Relaxed structures: Pt3Ti on amorphous SiO2

The learned potential PET-MAD made the oxide and the electrode by melting and quenching. DFT then relaxed the atoms toward forces of 0.1 eV/Å.

A periodic stack of oxide and electrode (O68Pt58Si34Ti19), relaxed in r2SCAN:
179
Lattice="10.5 0 0 0 10.5 0 0 0 26.2659" pbc="T T T"
Si 5.646 1.631 0.172
Si 2.476 8.021 0.163
O 5.392 0.019 0.275
O 1.937 6.481 0.285
O 6.843 8.296 0.281
O 8.579 3.929 0.411
O 9.24 9.527 0.437
O 4.259 2.378 0.506
Si 5.356 8.933 0.633
Si 3.096 3.358 1.051
Si 8.237 8.472 1.121
O 6.825 2.014 1.189
O 2.021 9.123 1.285
Si 8.113 2.894 1.597
O 9.094 7.124 1.558
O 1.98 2.558 1.897
O 3.757 4.49 2.026
O 9.269 1.863 2.098
O 5.178 8.674 2.232
O 7.796 8.941 2.6
Si 1.775 9.751 2.795
O 7.612 3.753 2.866
O 0.213 10.248 2.898
Si 9.294 6.886 3.152
O 2.621 0.564 3.33
Si 6.33 9.112 3.273
Si 9.865 1.067 3.401
O 6.211 0.203 3.464
Si 2.051 2.115 3.451
O 10.496 5.816 3.646
Si 3.865 4.581 3.653
O 2.264 8.495 3.687
O 7.958 6.404 3.942
O 0.539 2.016 4.07
O 5.403 4.459 4.131
O 3.435 6.08 4.148
O 2.971 3.275 4.185
O 9.927 8.024 4.206
Si 6.825 3.705 4.274
O 8.628 0.751 4.447
O 6.283 8.346 4.676
Si 6.994 0.783 4.76
Si 2.948 7.513 4.768
O 6.484 2.278 4.901
Si 0.179 6.788 4.989
O 7.873 4.292 5.368
Si 8.014 5.883 5.494
O 1.611 7.041 5.642
O 4.012 8.382 5.63
O 6.31 10.443 5.996
O 9.559 6.247 6.136
Si 5.588 8.894 6.085
O 6.746 6.355 6.34
Pt 0.731 2.685 7.745
Pt 1.914 5.083 7.808
Ti 5.975 6.202 7.996
Pt 8.816 0.241 8.144
Pt 3.489 2.312 8.211
Ti 10.245 6.106 8.27
Pt 3.08 10.036 8.297
Pt 5.848 8.653 8.399
Pt 8.787 3.006 8.476
Pt 6.194 3.483 8.491
Pt 3.405 7.381 8.544
Pt 8.552 8.176 8.715
Pt 5.931 0.87 8.764
Ti 0.642 0.489 8.872
Pt 0.914 8.303 8.854
Pt 7.932 5.49 9.243
Pt 4.09 4.678 9.406
Ti 1.776 3.518 9.861
Ti 8.24 1.413 10.272
Pt 1.922 6.065 10.354
Pt 2.711 0.972 10.496
Ti 4.934 2.381 10.476
Ti 4.039 9.253 10.482
Pt 9.959 4.26 10.696
Pt 4.922 6.795 10.685
Pt 9.821 6.954 10.834
Pt 9.795 9.646 10.822
Pt 6.6 9.814 10.823
Ti 7.306 7.452 10.872
Pt 0.157 1.714 11.185
Pt 7.236 3.6 11.185
Ti 3.555 5.089 12.19
Pt 2.538 2.836 12.281
Pt 2.79 7.817 12.403
Pt 4.654 0.418 12.481
Pt 7.228 1.117 12.725
Ti 0.353 8.339 12.748
Ti 8.75 5.511 12.755
Pt 0.902 5.797 12.815
Pt 6.194 5.784 12.826
Pt 5.397 8.36 12.876
Pt 1.931 10.41 12.868
Pt 5.237 3.19 12.965
Pt 8.088 8.914 13.141
Ti 9.703 0.463 13.176
Pt 9.079 2.984 13.232
Pt 0.974 2.036 14.355
Pt 2.539 4.365 14.53
Pt 4.061 6.646 14.505
Pt 3.758 1.711 14.666
Pt 9.365 7.105 14.676
Ti 3.519 9.402 14.7
Pt 6.057 10.101 14.835
Pt 10.332 4.603 15.002
Pt 7.564 4.795 14.964
Ti 6.604 7.359 15.014
Pt 6.701 2.211 15.129
Pt 0.733 9.423 15.054
Ti 5.007 4.222 15.409
Ti 1.469 6.702 15.413
Pt 9.296 1.265 15.651
Ti 8.706 9.45 15.703
Pt 2.362 0.525 16.671
Ti 4.813 0.961 16.838
Pt 5.038 8.542 16.849
Pt 0.582 2.835 16.925
Pt 3.22 3.08 17.013
Pt 3.503 5.782 17.045
Pt 2.48 8.355 16.993
Pt 8.485 3.423 17.114
Ti 8.925 5.803 17.093
Pt 6.185 5.97 17.114
Pt 10.325 8.067 17.247
Pt 7.237 0.442 17.276
Pt 0.884 5.391 17.464
Pt 7.595 8.224 17.489
Pt 5.908 3.179 17.576
O 3.567 10.245 20.081
O 4.895 5.098 20.221
O 3.586 2.592 20.25
O 8.112 0.97 20.38
O 5.256 7.873 20.36
O 10.188 9.65 20.564
O 5.863 0.092 20.842
O 6.071 2.821 20.809
Si 4.768 9.38 20.808
Si 3.193 1.151 20.888
Si 4.655 3.634 20.928
O 1.586 1.111 21.033
Si 6.755 1.415 21.176
Si 5.193 6.421 21.157
Si 8.852 10.32 21.262
Si 0.626 10.484 21.652
O 7.776 9.293 21.935
O 6.517 5.989 22.068
O 3.935 6.493 22.191
O 4.252 9.106 22.325
O 9.795 0.608 22.383
O 3.966 1.139 22.352
O 4.115 3.943 22.447
O 7.257 1.589 22.716
O 1.446 9.582 22.701
Si 3.864 5.318 23.313
Si 4.372 10.375 23.321
Si 7.178 9.16 23.462
Si 6.582 6.165 23.725
O 6.506 7.765 23.819
O 5.932 10.204 23.825
O 8.543 3.383 24.112
O 2.449 5.452 24.083
Si 7.603 2.067 24.22
O 5.189 5.5 24.28
O 8.562 9.257 24.287
Si 1.704 9.789 24.286
O 3.206 10.433 24.461
O 7.869 5.709 24.633
O 0.431 0.064 24.94
O 6.165 2.192 24.989
O 1.776 8.37 25.011
O 8.496 1.111 25.185
Si 8.909 4.548 25.189
O 10.475 5.073 25.191
Si 9.364 10.264 25.26
Si 1.594 5.28 25.472
O 2.253 3.953 26.092
O 4.102 8.144 26.24

A periodic stack of oxide and electrode (O68Pt58Si34Ti19), relaxed in r2SCAN:
179
Lattice="10.5 0 0 0 10.5 0 0 0 27.184" pbc="T T T"
O 3.647 0.152 0.113
O 2.654 3.771 0.688
O 5.357 8.765 0.91
Si 6.738 7.957 1.078
O 10.138 7.8 1.159
Si 0.589 6.493 1.299
O 7.899 9.026 1.404
Si 4.3 9.898 1.359
O 10.228 5.128 1.536
O 1.635 1.581 1.997
O 3.058 9.085 2.012
Si 2.428 3.019 2.123
Si 9.354 8.892 2.091
O 10.056 10.351 2.073
O 5.03 0.544 2.236
O 6.589 6.847 2.281
O 9.812 2.568 2.584
O 1.544 6.936 2.55
Si 0.21 1.188 2.705
Si 10.365 4.1 2.787
O 3.826 2.775 2.875
O 4.044 6.787 2.997
Si 2.8 7.838 3.005
O 1.468 3.944 3.055
Si 4.692 1.534 3.467
Si 5.529 7.198 3.451
O 9.141 8.357 3.612
O 5.632 8.842 3.723
O 9.627 4.912 3.93
O 6.026 2.186 4.127
O 0.425 0.839 4.284
O 3.797 0.648 4.502
O 2.676 8.569 4.455
O 5.811 6.901 5.048
O 7.339 4.428 5.118
Si 8.903 8.293 5.223
Si 8.836 5.086 5.31
Si 5.908 8.545 5.334
Si 3.302 9.827 5.296
Si 6.787 2.893 5.384
O 8.916 6.7 5.647
O 7.443 8.904 5.704
Si 0.428 0.187 5.761
O 8.149 2.054 5.768
O 10.023 9.327 5.836
O 4.65 9.263 6.1
O 1.99 10.331 6.163
O 9.659 4.118 6.342
O 5.815 2.786 6.666
O 10.411 1.395 6.796
Si 9.221 2.616 6.892
Ti 6.299 2.246 8.366
Pt 2.329 0.112 8.718
Pt 7.607 5.74 8.74
Pt 2.01 2.785 8.81
Pt 2.151 5.377 8.84
Pt 7.933 8.379 8.825
Pt 4.983 5.012 8.932
Pt 10.211 6.556 8.997
Pt 2.362 7.992 9.012
Pt 10.473 9.242 9.013
Ti 0.075 1.357 9.117
Pt 8.564 3.244 9.056
Pt 5.305 7.909 9.099
Pt 8.128 0.491 9.176
Pt 4.351 1.595 9.608
Ti 3.873 9.491 10.475
Pt 6.165 3.398 10.759
Pt 3.706 6.54 10.789
Ti 6.417 6.027 10.858
Pt 3.219 3.705 10.969
Ti 9.324 8.043 10.979
Pt 9.058 5.181 11.065
Ti 1.15 5.789 11.107
Pt 6.228 0.682 11.214
Pt 0.43 3.014 11.223
Pt 6.774 8.55 11.211
Pt 2.279 0.937 11.313
Pt 10.068 0.093 11.364
Ti 8.383 2.09 11.412
Pt 1.598 8.342 11.663
Ti 4.417 2.042 12.538
Pt 4.811 4.864 12.716
Pt 7.472 4.175 13.054
Ti 3.906 7.272 13.098
Pt 3.374 9.861 13.128
Pt 2.038 4.68 13.176
Pt 10.151 7.017 13.166
Pt 8.444 9.332 13.257
Ti 5.903 9.629 13.347
Ti 10.02 4.319 13.353
Pt 6.438 6.935 13.374
Pt 9.773 1.759 13.502
Pt 7.03 1.451 13.802
Pt 0.522 9.786 13.83
Pt 2.015 1.779 13.872
Pt 1.999 7.83 14.769
Pt 5.515 3.484 14.882
Pt 4.468 1 15.026
Pt 8.553 5.768 15.046
Pt 3.615 5.684 15.177
Pt 0.753 5.611 15.341
Pt 4.456 8.777 15.391
Pt 7.286 8.268 15.475
Ti 8.095 3.164 15.644
Pt 0.404 2.957 15.653
Ti 9.893 8.323 15.724
Ti 6.094 5.865 15.798
Ti 2.113 10.39 15.768
Pt 9.506 0.556 15.854
Ti 3.087 3.142 15.931
Ti 6.73 0.097 16.099
Ti 2.709 7.079 17.239
Pt 4.922 2.364 17.489
Pt 9.557 4.589 17.453
Pt 1.749 4.467 17.633
Pt 6.982 4.164 17.713
Pt 4.421 4.992 17.692
Pt 7.853 6.709 17.66
Pt 0.235 7.019 17.742
Pt 5.286 7.652 17.702
Pt 8.353 9.383 17.749
Pt 0.616 9.721 17.72
Pt 2.325 1.451 17.812
Pt 7.811 1.644 17.802
Ti 10.306 2.22 17.947
Pt 3.242 9.419 17.927
Pt 5.676 10.353 18.203
O 0.077 2.7 19.944
O 2.475 1.821 20.797
O 4.983 0.653 20.935
O 6.083 5.395 20.916
O 0.351 0.225 21.105
Si 0.9 1.73 21.069
O 8.538 3.916 21.125
Si 10.138 3.806 21.178
O 0.124 7.951 21.151
Si 3.947 1.856 21.445
O 4.567 3.32 21.445
O 0.247 5.29 21.452
Si 7.525 5.084 21.655
O 8.428 6.416 21.785
Si 10.032 6.669 21.968
Si 0.266 9.36 21.976
Si 5.281 4.589 22.133
O 0.389 2.783 22.225
Si 4.959 0.006 22.456
O 4.246 9.063 22.608
O 6.721 4.395 22.94
O 1.601 9.29 22.889
O 9.394 9.403 22.87
O 3.893 1.194 22.954
O 4.194 5.278 23.086
O 6.348 0.104 23.273
O 10.206 7.072 23.567
Si 2.968 8.833 23.615
O 2.896 7.287 24.065
Si 9.284 8.332 24.115
O 10.492 1.352 24.401
O 7.847 7.647 24.396
Si 3.919 6.095 24.463
Si 6.445 0.206 24.906
O 5.336 6.741 24.936
O 3.238 9.727 24.919
O 7.932 0.735 25.323
Si 9.544 0.455 25.44
O 5.164 1.076 25.413
Si 6.574 7.666 25.404
O 9.729 9.314 25.358
O 6.166 9.227 25.492
O 2.448 1.626 25.573
O 3.232 5.107 25.561
Si 0.882 2.023 25.655
Si 3.64 0.549 25.755
O 0.955 3.643 25.9
Si 2.065 4.645 26.616
O 10.367 1.176 26.703
O 7.031 7.178 26.877
O 1.446 6.067 27.156

A periodic stack of oxide and electrode (O68Pt58Si34Ti19), relaxed in r2SCAN:
179
Lattice="10.5 0 0 0 10.5 0 0 0 27.4748" pbc="T T T"
O 0.721 8.001 0.065
Si 1.321 9.487 0.057
O 0.491 2.087 0.248
Si 2.843 5.21 0.174
Si 0.159 6.584 0.567
O 1.324 5.464 0.699
O 3.604 4.266 1.278
O 6.163 8.08 1.297
Si 3.635 2.624 1.365
O 1.106 10.324 1.436
Si 0.881 1.429 1.69
O 9.876 6.92 1.916
O 4.86 1.921 2.138
O 2.281 2.121 2.114
O 6.716 10.466 2.366
Si 6.57 8.854 2.662
O 10.215 1.663 2.791
Si 5.965 1.221 3.085
O 8 8.282 3.233
Si 9.272 7.262 3.357
O 6.884 2.479 3.554
O 5.289 8.636 3.671
O 8.772 5.844 3.941
O 0.028 7.742 4.316
Si 10.102 2.03 4.379
O 4.375 4.431 4.353
O 2.94 10.126 4.381
O 5.386 0.532 4.454
O 10.297 3.643 4.514
O 2.043 5.86 4.674
Si 4.501 9.671 4.669
O 0.805 1.195 5.044
O 8.66 1.708 5.125
O 3.332 2.061 5.066
Si 7.361 2.75 5.095
Si 9.375 4.863 5.074
Si 3.454 5.395 5.316
Si 2.336 0.809 5.355
Si 0.929 6.864 5.372
Si 4.364 3.199 5.469
O 8.003 4.154 5.605
O 5.886 2.761 5.884
O 10.333 5.805 6.019
O 4.165 6.645 5.996
O 4.376 9.095 6.176
O 1.835 7.801 6.358
O 3.462 4.178 6.495
O 2.407 0.447 6.923
Si 3.476 7.882 6.876
Pt 6.057 6.235 8.43
Pt 8.421 2.401 8.507
Pt 5.859 3.472 8.536
Pt 8.533 10.17 8.549
Ti 2.467 1.043 8.644
Pt 3.074 3.438 8.625
Pt 8.659 7.605 8.817
Pt 0.318 3.961 8.928
Pt 8.361 4.954 8.873
Pt 6.126 0.898 8.964
Pt 3.731 7.596 9.146
Pt 0.886 7.882 9.139
Pt 6.204 8.763 9.116
Pt 0.117 1.136 9.405
Pt 4.033 10.21 9.979
Pt 4.603 5.019 10.415
Pt 1.985 5.653 10.404
Ti 10.026 6.137 10.351
Ti 4.628 2.26 10.478
Ti 6.928 6.46 10.637
Ti 9.851 9.428 10.568
Pt 8.056 1.034 10.792
Pt 1.845 2.799 10.871
Ti 9.545 3.12 10.891
Pt 6.89 3.57 10.997
Pt 1.739 0.017 11.234
Ti 2.201 8.024 11.379
Ti 6.323 9.39 11.604
Pt 4.7 7.299 11.886
Pt 8.549 7.69 12.157
Pt 8.553 5.075 12.439
Pt 5.733 1.421 12.581
Pt 3.017 4.516 12.644
Ti 5.609 4.848 12.809
Pt 0.497 6.246 12.848
Pt 4.064 9.773 12.867
Ti 2.821 1.754 13.032
Pt 0.335 8.877 13.048
Pt 8.402 10.175 12.959
Pt 8.258 2.473 13.159
Pt 0.466 3.607 13.197
Pt 0.322 1.007 13.387
Pt 6.588 7.149 13.884
Pt 2.549 7.647 13.936
Pt 4.553 3.134 14.535
Pt 6.355 9.994 14.725
Pt 6.944 4.393 14.922
Pt 4.353 5.843 14.88
Pt 9.165 6.07 14.925
Ti 1.535 9.976 14.996
Ti 1.728 5.286 15.059
Pt 8.78 8.752 15.171
Pt 3.814 0.604 15.259
Ti 9.475 3.61 15.291
Ti 4.502 8.453 15.31
Pt 8.939 1.086 15.425
Pt 1.994 2.67 15.36
Ti 6.544 1.901 15.717
Pt 0.695 7.64 15.977
Ti 6.856 6.619 16.356
Ti 4.064 3.941 16.884
Ti 7.475 9.535 17.144
Pt 0.205 10.145 17.135
Pt 0.141 5.218 17.192
Pt 2.808 9.006 17.165
Pt 10.492 2.351 17.325
Pt 2.71 6.172 17.364
Pt 5.332 0.368 17.543
Ti 2.3 1.117 17.475
Pt 8.058 4.816 17.541
Pt 8.935 7.512 17.549
Pt 5.324 8.18 17.733
Pt 8.144 1.182 17.973
Pt 6.185 3.014 17.971
Pt 5.438 5.582 18.112
Pt 2.023 3.761 18.233
Pt 3.892 2.097 18.936
O 7.912 1.196 20.403
O 10.245 2.47 20.63
O 10.457 10.298 20.905
Si 9.482 1.094 21.028
O 0.451 7.632 21.066
O 0.927 4.886 21.242
Si 0.172 3.534 21.766
Si 0.216 9.02 21.907
O 6.345 10.207 21.901
Si 7.261 1.049 21.97
Si 0.953 6.356 21.959
O 8.815 1.076 22.529
O 2.428 6.724 22.542
O 9.36 4.035 22.617
O 1.058 2.663 22.825
O 4.263 8.623 22.813
O 9.351 8.877 22.767
O 1.569 9.163 22.845
O 6.439 2.064 22.955
O 10.4 6.322 23.204
Si 5.613 9.441 23.159
Si 2.781 8.131 23.297
O 6.823 8.484 23.71
Si 9.715 5.017 23.871
Si 8.391 8.854 24.053
O 5.154 0.139 24.17
Si 5.731 1.654 24.387
Si 0.853 2.785 24.432
O 0.418 4.323 24.727
O 8.34 10.303 24.747
O 4.649 2.763 24.82
O 8.421 5.356 24.771
O 2.817 7.893 24.909
O 10.175 1.915 25.1
O 2.181 2.245 25.137
O 8.986 7.845 25.154
O 6.696 1.54 25.682
Si 3.44 2.891 25.89
Si 8.509 6.511 25.919
Si 7.681 0.34 26.121
O 3.037 4.418 26.238
O 5.061 8.26 26.231
Si 3.494 8 26.387
O 0.59 10.323 26.359
Si 10.285 1.217 26.545
O 7.145 6.844 26.696
O 7.083 9.587 26.911
O 9.619 6.014 26.959
O 8.795 0.96 27.091
Si 6.361 8.181 27.171
O 2.883 9.278 27.177
O 3.721 2.114 27.286
O 3.412 6.685 27.336

A periodic stack of oxide and electrode (O68Pt58Si34Ti19), relaxed in r2SCAN:
179
Lattice="10.5 0 0 0 10.5 0 0 0 26.6547" pbc="T T T"
Si 8.292 4.126 0.13
O 7.024 5.129 0.105
Si 5.484 5.546 0.393
O 3.596 2.147 0.648
O 1.047 2.932 0.595
O 9.654 4.862 0.597
O 9.666 9.73 0.954
O 8.086 2.887 1.155
O 1.653 5.463 1.159
O 5.329 6.933 1.224
Si 4.329 8.205 1.224
Si 0.512 4.313 1.273
O 4.85 4.387 1.314
Si 4.472 2.899 1.772
O 2.888 7.746 1.795
O 0.232 7.534 1.905
O 5.81 2.015 1.964
Si 1.65 6.777 2.117
O 4.939 9.376 2.149
Si 10.1 8.959 2.31
Si 7.297 2.406 2.479
O 0.236 4.118 2.868
O 3.534 3.053 3.078
O 8.744 8.903 3.192
O 0.751 9.65 3.218
O 8.155 1.256 3.279
O 7.082 3.607 3.564
O 8.045 6.378 3.575
O 1.667 6.218 3.65
Si 5.226 9.565 3.711
O 1.409 1.544 3.775
O 5.668 0.573 4.121
Si 7.837 7.932 4.084
Si 0.835 4.915 4.162
O 6.334 8.482 4.175
Si 2.549 2.592 4.259
Si 0.895 0.169 4.463
O 3.837 9.446 4.539
Si 8.601 1.12 4.865
O 1.844 3.895 4.919
O 9.945 0.331 5.114
O 10.109 5.378 5.113
Si 8.619 5.983 5.083
Si 7.32 3.494 5.166
O 3.422 1.729 5.303
O 8.695 2.653 5.397
Si 3.446 0.118 5.623
O 8.462 7.547 5.585
Si 5.979 0.974 5.683
O 1.857 10.255 5.729
O 7.49 0.391 5.828
O 6.1 2.609 5.816
O 7.54 4.969 5.76
O 4.822 0.216 6.56
Pt 3.546 3.581 8.117
Pt 6.134 3.966 8.377
Pt 0.878 3.196 8.739
Pt 8.731 3.412 8.725
Pt 7.66 6.068 8.709
Pt 9.027 8.407 8.683
Pt 1.129 0.423 8.891
Pt 8.905 0.748 8.882
Pt 10.373 5.816 9.1
Pt 1.38 8.089 9.08
Pt 6.108 8.327 9.171
Ti 2.399 5.354 9.279
Pt 3.528 9.849 9.421
Pt 5.826 0.684 9.473
Ti 2.883 1.942 9.899
Ti 5.685 5.731 10.272
Pt 3.739 7.313 10.255
Ti 7.638 9.8 10.444
Pt 5.185 3.116 10.539
Ti 10.325 1.827 10.739
Ti 8.659 4.578 10.795
Pt 10.185 9.419 10.841
Pt 8.544 7.162 11.009
Pt 7.657 2.016 11.087
Ti 0.872 7.103 11.275
Pt 0.639 4.316 11.407
Pt 3.361 4.83 11.546
Pt 1.854 0.304 11.672
Ti 4.633 10.475 11.67
Pt 5.972 8.137 11.934
Pt 3.628 2.205 12.439
Pt 7.072 5.575 12.676
Pt 3.266 8.579 12.674
Pt 9.544 0.579 12.943
Ti 6.158 3.075 12.933
Pt 6.928 0.079 12.979
Pt 9.03 3.306 13.105
Ti 8.508 8.53 13.113
Pt 1.117 2.385 13.237
Pt 9.745 6.023 13.164
Ti 4.605 6.27 13.232
Pt 0.626 8.789 13.362
Pt 1.934 6.297 13.521
Ti 2.473 0.219 14.258
Pt 3.425 4.132 14.273
Pt 4.938 0.834 14.469
Pt 5.295 8.557 14.605
Pt 7.344 2.196 15.028
Pt 0.504 4.325 14.99
Pt 6.053 4.798 15.019
Pt 7.805 7.109 15.043
Ti 10.016 1.708 15.282
Pt 2.27 8.33 15.417
Pt 9.449 9.579 15.389
Ti 8.537 4.623 15.478
Ti 10.469 7.095 15.455
Pt 4.04 6.426 15.745
Pt 2.167 2.276 15.768
Ti 6.993 10.062 15.79
Ti 4.698 2.783 16.165
Pt 1.03 0.202 16.932
Pt 3.742 0.465 16.868
Ti 5.95 7.429 16.989
Pt 2.72 4.51 17.111
Pt 8.908 0.787 17.454
Pt 6.28 1.182 17.534
Pt 0.208 2.827 17.493
Pt 8.059 3.393 17.538
Pt 0.163 5.497 17.481
Pt 5.638 4.759 17.624
Pt 8.076 6.059 17.645
Ti 2.228 6.905 17.606
Pt 0.018 8.334 17.662
Pt 7.895 8.792 17.839
Pt 5.3 9.347 18.319
Pt 2.628 9.07 18.438
Pt 4.345 6.888 18.835
O 5.65 3.981 19.734
O 3.345 2.303 20.702
O 0.555 3.328 20.683
O 8.197 3.327 20.711
Si 4.421 3.565 20.797
O 3.137 4.617 20.895
Si 6.798 4.121 20.971
O 9.714 1.129 21.077
O 0.656 9.218 21.094
Si 2.11 3.331 21.203
Si 9.621 2.738 21.289
O 7.117 5.659 21.374
O 9.361 7.067 21.452
Si 10.49 0.001 21.923
O 5.61 3.506 21.971
Si 10.353 8.166 22.089
Si 8.12 6.488 22.344
O 1.982 3.147 22.805
O 9.543 9.455 22.781
O 9.51 3.025 22.875
O 1.018 0.706 22.958
O 7.508 7.771 23.108
O 0.745 7.414 23.213
O 2.967 5.379 23.532
O 8.654 5.464 23.466
Si 1.977 4.198 24.011
Si 9.425 4.162 24.018
O 4.133 7.647 24.017
O 5.848 9.646 24.18
O 0.446 4.588 24.375
Si 7.173 8.66 24.417
Si 1.267 0.303 24.514
O 1.929 9.333 24.539
Si 3.512 6.326 24.704
Si 1.184 7.902 24.708
Si 4.985 8.555 25.042
O 10.376 0.292 25.33
O 2.202 1.281 25.343
O 8.602 3.589 25.28
O 8.213 9.464 25.311
O 2.674 3.728 25.379
O 2.152 6.851 25.445
O 6.341 7.689 25.443
O 10.392 8.13 25.642
O 4.573 5.658 25.707
Si 9.648 9.527 26.008
Si 2.35 2.506 26.368
O 4.172 8.866 26.398

A periodic stack of oxide and electrode (O68Pt58Si34Ti19), relaxed in r2SCAN:
179
Lattice="10.5 0 0 0 10.5 0 0 0 27.3332" pbc="T T T"
O 5.787 5.019 0.055
Si 0.757 6.589 0.136
O 1.302 2.335 0.427
Si 0.367 3.681 0.511
O 7.167 0.143 0.626
O 4.876 8.585 0.681
O 0.941 5.139 0.841
O 0.914 10.224 0.784
O 0.345 7.658 1.269
Si 5.733 5.694 1.506
O 9.651 3.481 1.599
O 7.007 6.764 1.666
O 4.287 6.356 1.799
Si 1.116 8.967 1.797
Si 4.133 7.975 1.973
O 2.646 8.551 2.017
Si 7.553 0.459 2.158
O 9.167 0.543 2.293
O 6.939 1.948 2.522
O 6.263 4.892 2.879
O 7.084 9.671 3.045
Si 9.579 3.99 3.137
Si 7.392 6.108 3.135
O 0.494 9.395 3.223
O 8.821 5.404 3.317
Si 10.282 0.316 3.438
O 0.909 1.505 3.402
O 4.851 8.395 3.352
O 0.599 4.136 3.663
Si 6.478 2.455 4.019
O 4.893 2.72 3.972
Si 6.289 8.669 4.036
O 8.913 2.833 4.106
O 7.112 7.262 4.232
Si 1.165 2.794 4.373
O 6.745 1.022 4.769
O 2.648 3.053 4.753
O 9.57 0.4 4.897
Si 3.986 2.41 5.283
O 6.819 3.431 5.342
Si 9.409 1.922 5.425
O 4.166 0.778 5.495
O 5.988 9.272 5.541
Si 5.713 0.344 5.804
O 0.367 2.522 5.764
O 8.516 2.043 6.727
O 4.221 3.028 6.77
Si 7.056 2.795 6.851
O 6.088 1.261 7.139
Pt 3.992 4.782 8.115
Ti 4.818 2.313 8.511
Pt 9.34 4.94 8.607
Pt 6.747 4.094 8.66
Pt 1.383 4.193 8.665
Pt 7.414 6.857 8.852
Pt 9.965 7.535 8.926
Pt 9.864 2.281 9.01
Pt 2.149 6.713 9.255
Pt 4.792 6.9 9.341
Pt 8.81 10.031 9.254
Pt 2.636 1.955 9.644
Pt 0.853 10.439 9.558
Pt 6.25 9.147 9.656
Pt 3.219 9.177 9.75
Pt 7.223 1.653 9.917
Ti 3.148 4.48 10.502
Pt 4.765 0.64 10.673
Ti 10.458 5.752 10.68
Ti 6.497 5.687 10.842
Ti 8.497 8.253 10.922
Pt 5.412 3.397 10.964
Pt 8.547 3.823 10.998
Ti 9.497 1.173 11.156
Pt 0.782 3.356 11.185
Pt 0.952 8.2 11.187
Ti 3.491 7.492 11.602
Ti 2.166 0.143 11.813
Pt 7.173 10.291 11.963
Pt 6.084 7.785 12.12
Pt 3.276 2.486 12.383
Pt 8.55 6.144 12.442
Pt 1.786 5.565 12.559
Pt 4.603 5.39 12.708
Pt 10.086 9.892 12.844
Ti 5.717 1.66 12.96
Pt 4.109 9.597 13.075
Pt 7.023 3.987 13.178
Pt 0.747 1.824 13.344
Ti 9.896 4.072 13.392
Pt 8.418 1.5 13.549
Ti 0.023 7.453 13.552
Pt 8.054 8.316 13.945
Pt 2.531 7.633 14.143
Pt 2.801 3.879 14.603
Pt 5.378 7.546 14.663
Pt 1.717 10.21 14.669
Pt 6.294 10.158 14.812
Pt 3.986 1.304 14.973
Pt 8.549 5.537 15.152
Pt 0.816 5.556 15.157
Pt 5.789 4.992 15.273
Pt 6.453 2.348 15.354
Ti 9.636 10.433 15.501
Pt 9.343 2.839 15.588
Ti 1.44 2.166 15.854
Ti 3.908 9.297 15.941
Ti 3.51 6.18 15.97
Pt 9.798 7.895 16.035
Ti 7.201 7.606 16.44
Ti 4.307 3.304 16.628
Ti 6.265 0.498 17.214
Ti 7.426 3.995 17.203
Pt 1.214 9.314 17.248
Pt 0.346 3.949 17.48
Pt 0.899 6.521 17.648
Pt 10.44 1.171 17.689
Pt 8.366 9.697 17.702
Pt 5.737 5.752 17.917
Pt 8.59 6.02 17.872
Pt 3.261 7.692 17.977
Pt 5.703 8.653 18.048
Pt 3.7 0.014 18.073
Pt 2.462 2.345 18.143
Pt 3.065 4.994 18.111
Pt 7.954 1.97 18.374
Pt 5.242 2.285 18.616
O 8.867 5.054 20.145
O 0.727 6.324 20.527
O 0.828 3.578 20.562
Si 10.423 4.913 20.765
O 2.032 1.123 21.498
O 2.012 8.749 21.543
Si 8.27 5.311 21.707
Si 1.441 7.199 21.743
Si 1.104 2.475 21.753
O 9.186 9.292 21.781
O 10.115 1.736 21.864
O 8.157 6.901 21.951
O 6.936 4.565 22.202
O 2.582 6.123 22.206
O 9.733 4.803 22.292
Si 1.91 10.203 22.347
Si 9.598 0.263 22.412
Si 9.199 7.915 22.681
O 0.221 7.365 22.781
O 1.868 3.489 22.859
O 4.377 4.28 22.985
O 8.159 0.584 23.055
Si 2.841 4.809 23.159
O 0.477 10.286 23.153
Si 5.929 4.015 23.377
O 6.272 2.428 23.581
O 2.97 10.325 23.566
Si 7.569 1.619 24.119
O 8.748 7.964 24.235
O 8.791 2.65 24.454
O 2.64 5.524 24.63
O 6.223 4.76 24.773
O 2.062 8.289 24.819
Si 2.495 9.866 25.056
Si 2.811 6.947 25.408
O 7.335 0.806 25.488
O 4.376 7.341 25.619
O 1.428 0.412 25.713
Si 8.82 7.519 25.795
O 6.259 9.086 25.911
Si 9.09 2.832 26.029
O 7.718 6.363 26.132
O 3.751 9.874 26.064
Si 6.921 4.952 26.216
O 10.3 3.85 26.326
O 10.213 6.813 26.251
Si 4.806 8.698 26.414
Si 7.427 10.032 26.499
O 7.776 3.615 26.603
O 8.671 8.97 26.551
O 9.662 1.409 26.688
O 2.243 6.838 26.908
Si 0.712 0.949 27.078
